Relaxed structures: Pm-3m Ni3Ge(100) on Im-3m Mo(100)

4 cells of Ni3Ge(100) on 5 of Mo(100), with [001] along [02-1]; the film is strained by −0.1% and −0.1% in the plane and +0.1% along its normal. The learned potential PET-MAD placed the film on the substrate, for up to three pairs of terminations. DFT then relaxed up to 6 Å on each side of the interface, with the rest of the substrate held and the rest of the film rigid, and the same atoms of each slab alone.

The interface (16 Ge, 40 Mo and 48 Ni atoms), relaxed in r2SCAN+rVV10:
104
Lattice="3.1488 6.2976 0 -6.2976 3.1488 0 0 0 38.4" pbc="T T F"
Mo -1.565 1.579 6.716
Mo -4.713 4.728 6.716
Mo -1.565 4.728 6.716
Mo 1.584 4.728 6.716
Mo -1.565 7.877 6.716
Mo -6.295 3.149 8.069
Mo -3.146 3.149 8.069
Mo 0.003 3.149 8.069
Mo -3.146 6.298 8.069
Mo 0.003 6.298 8.069
Mo -1.572 1.576 9.729
Mo -4.721 4.724 9.729
Mo -1.572 4.724 9.729
Mo 1.577 4.724 9.729
Mo -1.572 7.873 9.729
Mo 0 0 11.262
Mo -3.149 3.149 11.262
Mo 0 3.149 11.262
Mo -3.149 6.298 11.262
Mo 0 6.298 11.262
Mo -1.574 1.575 12.855
Mo -4.729 4.733 12.87
Mo -1.581 4.72 12.876
Mo 1.582 4.727 12.875
Mo -1.567 7.864 12.869
Mo 0.005 0.011 14.392
Mo -3.152 3.136 14.393
Mo -0.009 3.156 14.397
Mo -3.148 6.296 14.371
Mo 0.011 6.289 14.394
Mo -1.572 1.573 15.986
Mo -1.613 4.742 16.019
Mo 1.613 4.706 16.015
Mo -4.696 4.772 16.006
Mo -1.598 7.824 16
Mo -3.293 2.924 17.471
Mo -0.216 3.26 17.499
Mo -6.143 3.36 17.471
Mo 0.216 6.182 17.495
Mo -3.151 6.303 17.456
Ni -1.558 1.566 19.052
Ni 0.936 2.295 19.339
Ni -2.28 4.032 19.345
Ni 2.323 5.4 19.357
Ni -0.884 7.128 19.368
Ni -4.705 3.136 19.521
Ni 0.025 4.715 19.452
Ni -3.124 6.29 19.781
Ni -0.079 0.805 21.108
Ni -3.024 2.334 21.11
Ge -0.764 3.093 21.098
Ge 0.809 6.335 21.107
Ni 1.497 3.948 21.222
Ge -3.92 4.647 21.223
Ni -1.454 5.471 21.222
Ge -2.338 7.932 21.228
Ni -1.552 1.565 22.942
Ni 0.794 2.334 22.921
Ni -4.701 3.14 22.911
Ni -2.332 3.917 22.927
Ni 2.376 5.511 22.926
Ni -3.126 6.287 22.883
Ni -0.751 7.093 22.919
Ni 0.023 4.713 22.968
Ni 0.022 0.777 24.688
Ni -3.127 2.352 24.688
Ge -0.765 3.139 24.688
Ni 1.597 3.926 24.688
Ge -3.914 4.713 24.688
Ni -1.552 5.501 24.688
Ge 0.809 6.288 24.688
Ge -2.34 7.862 24.688
Ni -1.552 1.565 26.453
Ni 0.809 2.352 26.453
Ni -4.701 3.139 26.453
Ni -2.339 3.926 26.453
Ni 0.022 4.713 26.453
Ni 2.384 5.501 26.453
Ni -3.127 6.288 26.453
Ni -0.765 7.075 26.453
Ni 0.021 0.779 28.21
Ni -3.128 2.353 28.21
Ge -0.764 3.14 28.189
Ni 1.595 3.928 28.21
Ge -3.913 4.715 28.189
Ni -1.554 5.502 28.21
Ge 0.81 6.289 28.189
Ge -2.339 7.863 28.189
Ni -1.552 1.568 29.969
Ni 0.81 2.355 29.968
Ni -4.701 3.143 29.969
Ni -2.339 3.929 29.968
Ni 0.022 4.717 29.969
Ni 2.384 5.504 29.968
Ni -3.127 6.292 29.969
Ni -0.765 7.078 29.968
Ni 0.023 0.779 31.688
Ni -3.126 2.354 31.688
Ge -0.764 3.143 31.678
Ni 1.598 3.928 31.688
Ge -3.912 4.717 31.678
Ni -1.551 5.503 31.688
Ge 0.811 6.292 31.678
Ge -2.338 7.866 31.678

The strained slab of Pm-3m Ni3Ge(100) alone (16 Ge and 48 Ni atoms), relaxed in r2SCAN+rVV10:
64
Lattice="3.1488 6.2976 0 -6.2976 3.1488 0 0 0 25.6" pbc="T T F"
Ni -1.548 1.563 6.694
Ni 0.814 2.35 6.694
Ni -4.697 3.137 6.694
Ni -2.335 3.924 6.694
Ni 0.027 4.712 6.694
Ni 2.388 5.499 6.694
Ni -3.122 6.286 6.694
Ni -0.761 7.073 6.694
Ni 0.027 0.776 8.38
Ni -3.122 2.35 8.38
Ge -0.76 3.137 8.356
Ni 1.601 3.924 8.38
Ge -3.909 4.712 8.356
Ni -1.548 5.499 8.38
Ge 0.814 6.286 8.356
Ge -2.335 7.86 8.356
Ni -1.548 1.562 10.123
Ni 0.814 2.35 10.123
Ni -4.696 3.137 10.123
Ni -2.335 3.924 10.123
Ni 0.027 4.711 10.123
Ni 2.388 5.499 10.123
Ni -3.122 6.286 10.123
Ni -0.76 7.073 10.123
Ni 0.027 0.775 11.889
Ni -3.122 2.349 11.889
Ge -0.76 3.137 11.889
Ni 1.601 3.924 11.889
Ge -3.909 4.711 11.889
Ni -1.547 5.498 11.889
Ge 0.814 6.285 11.889
Ge -2.335 7.86 11.889
Ni -1.547 1.562 13.653
Ni 0.814 2.349 13.653
Ni -4.696 3.137 13.653
Ni -2.335 3.924 13.653
Ni 0.027 4.711 13.653
Ni 2.389 5.498 13.653
Ni -3.122 6.285 13.653
Ni -0.76 7.073 13.653
Ni 0.025 0.776 15.41
Ni -3.123 2.351 15.41
Ge -0.759 3.138 15.39
Ni 1.6 3.925 15.41
Ge -3.908 4.712 15.39
Ni -1.549 5.5 15.41
Ge 0.815 6.287 15.39
Ge -2.334 7.861 15.39
Ni -1.548 1.566 17.17
Ni 0.815 2.353 17.169
Ni -4.697 3.14 17.17
Ni -2.334 3.927 17.169
Ni 0.027 4.715 17.17
Ni 2.389 5.501 17.169
Ni -3.122 6.289 17.17
Ni -0.76 7.076 17.169
Ni 0.028 0.777 18.888
Ni -3.121 2.351 18.888
Ge -0.759 3.14 18.879
Ni 1.602 3.926 18.888
Ge -3.907 4.715 18.879
Ni -1.546 5.5 18.888
Ge 0.816 6.289 18.879
Ge -2.333 7.864 18.879

The interface (16 Ge, 40 Mo and 48 Ni atoms), relaxed in r2SCAN+rVV10:
104
Lattice="3.1488 6.2976 0 -6.2976 3.1488 0 0 0 38.4" pbc="T T F"
Mo -1.565 1.579 6.659
Mo -4.713 4.728 6.659
Mo -1.565 4.728 6.659
Mo 1.584 4.728 6.659
Mo -1.565 7.877 6.659
Mo -6.295 3.149 8.012
Mo -3.146 3.149 8.012
Mo 0.003 3.149 8.012
Mo -3.146 6.298 8.012
Mo 0.003 6.298 8.012
Mo -1.572 1.576 9.672
Mo -4.721 4.724 9.672
Mo -1.572 4.724 9.672
Mo 1.577 4.724 9.672
Mo -1.572 7.873 9.672
Mo 0 0 11.205
Mo -3.149 3.149 11.205
Mo 0 3.149 11.205
Mo -3.149 6.298 11.205
Mo 0 6.298 11.205
Mo -1.581 1.57 12.82
Mo -4.72 4.728 12.821
Mo -1.571 4.719 12.821
Mo 1.573 4.723 12.81
Mo -1.58 7.877 12.82
Mo -0.013 0.008 14.335
Mo -3.151 3.148 14.314
Mo 0.008 3.14 14.335
Mo -3.143 6.307 14.336
Mo -0.011 6.286 14.335
Mo -1.601 1.584 15.951
Mo -4.704 4.712 15.953
Mo -1.589 4.7 15.953
Mo 1.57 4.723 15.954
Mo -1.568 7.894 15.952
Mo -3.153 3.147 17.345
Mo -0.14 0.119 17.432
Mo 0.129 3.028 17.432
Mo -0.126 6.162 17.432
Mo -3.034 6.432 17.432
Ge 1.566 4.722 19.199
Ni -0.898 3.997 19.444
Ni -4.007 5.409 19.444
Ni 0.84 7.182 19.447
Ni -2.273 8.596 19.447
Ge -0.01 1.573 19.626
Ge -1.583 6.296 19.626
Ge -3.16 3.147 19.813
Ni 0.779 3.187 21.203
Ni 0.029 5.506 21.204
Ni 2.349 6.256 21.205
Ni -3.198 7.085 21.204
Ni -1.54 2.371 21.333
Ni -4.778 3.924 21.333
Ni -2.383 4.766 21.333
Ni -0.787 7.826 21.334
Ni -0.77 3.96 23.028
Ge 1.564 4.721 23.035
Ni -3.973 5.537 23.028
Ni 0.802 7.055 23.029
Ni -2.4 8.632 23.029
Ge -0.011 1.573 23.072
Ge -3.159 3.147 23.082
Ge -1.585 6.296 23.072
Ni -1.585 2.36 24.803
Ni 0.776 3.147 24.803
Ni -4.734 3.934 24.803
Ni -2.372 4.721 24.803
Ni -0.011 5.509 24.803
Ni 2.351 6.296 24.803
Ni -3.159 7.083 24.803
Ni -0.798 7.87 24.803
Ge -0.011 1.573 26.567
Ge -3.159 3.147 26.567
Ni -0.798 3.934 26.567
Ge 1.564 4.721 26.567
Ni -3.947 5.509 26.567
Ge -1.585 6.296 26.567
Ni 0.776 7.083 26.567
Ni -2.372 8.657 26.567
Ni -1.587 2.36 28.319
Ni 0.775 3.147 28.32
Ni -4.736 3.935 28.319
Ni -2.374 4.721 28.32
Ni -0.012 5.509 28.319
Ni 2.349 6.296 28.32
Ni -3.161 7.083 28.319
Ni -0.799 7.87 28.32
Ge -0.011 1.574 30.084
Ge -3.16 3.148 30.084
Ni -0.799 3.936 30.073
Ge 1.563 4.722 30.084
Ni -3.948 5.511 30.073
Ge -1.586 6.297 30.084
Ni 0.776 7.085 30.073
Ni -2.373 8.659 30.073
Ni -1.585 2.362 31.745
Ni 0.775 3.149 31.745
Ni -4.734 3.937 31.745
Ni -2.374 4.723 31.745
Ni -0.011 5.511 31.745
Ni 2.349 6.298 31.745
Ni -3.16 7.085 31.745
Ni -0.8 7.872 31.745

The strained slab of Pm-3m Ni3Ge(100) alone (16 Ge and 48 Ni atoms), relaxed in r2SCAN+rVV10:
64
Lattice="3.1488 6.2976 0 -6.2976 3.1488 0 0 0 25.6" pbc="T T F"
Ge -0.017 1.569 6.728
Ge -3.166 3.143 6.728
Ni -0.805 3.931 6.656
Ge 1.557 4.718 6.728
Ni -3.953 5.505 6.656
Ge -1.592 6.292 6.728
Ni 0.77 7.079 6.656
Ni -2.379 8.654 6.656
Ni -1.592 2.356 8.416
Ni 0.77 3.143 8.416
Ni -4.741 3.931 8.416
Ni -2.379 4.718 8.416
Ni -0.017 5.505 8.416
Ni 2.344 6.292 8.416
Ni -3.166 7.079 8.416
Ni -0.805 7.867 8.416
Ge -0.017 1.569 10.232
Ge -3.166 3.143 10.232
Ni -0.804 3.93 10.162
Ge 1.557 4.718 10.232
Ni -3.953 5.505 10.162
Ge -1.592 6.292 10.232
Ni 0.77 7.079 10.162
Ni -2.379 8.654 10.162
Ni -1.592 2.356 11.946
Ni 0.77 3.143 11.946
Ni -4.74 3.93 11.946
Ni -2.379 4.718 11.946
Ni -0.017 5.505 11.946
Ni 2.344 6.292 11.946
Ni -3.166 7.079 11.946
Ni -0.804 7.867 11.946
Ge -0.017 1.569 13.71
Ge -3.166 3.143 13.71
Ni -0.804 3.93 13.71
Ge 1.557 4.718 13.71
Ni -3.953 5.505 13.71
Ge -1.592 6.292 13.71
Ni 0.77 7.079 13.71
Ni -2.379 8.654 13.71
Ni -1.593 2.356 15.463
Ni 0.768 3.143 15.463
Ni -4.742 3.931 15.463
Ni -2.381 4.718 15.463
Ni -0.019 5.505 15.463
Ni 2.343 6.292 15.463
Ni -3.168 7.08 15.463
Ni -0.806 7.866 15.463
Ge -0.018 1.57 17.227
Ge -3.167 3.144 17.227
Ni -0.805 3.933 17.217
Ge 1.556 4.719 17.227
Ni -3.954 5.507 17.217
Ge -1.592 6.293 17.227
Ni 0.769 7.081 17.217
Ni -2.38 8.656 17.217
Ni -1.592 2.359 18.888
Ni 0.768 3.145 18.889
Ni -4.741 3.933 18.888
Ni -2.381 4.72 18.889
Ni -0.018 5.507 18.888
Ni 2.342 6.294 18.889
Ni -3.166 7.082 18.888
Ni -0.806 7.868 18.889
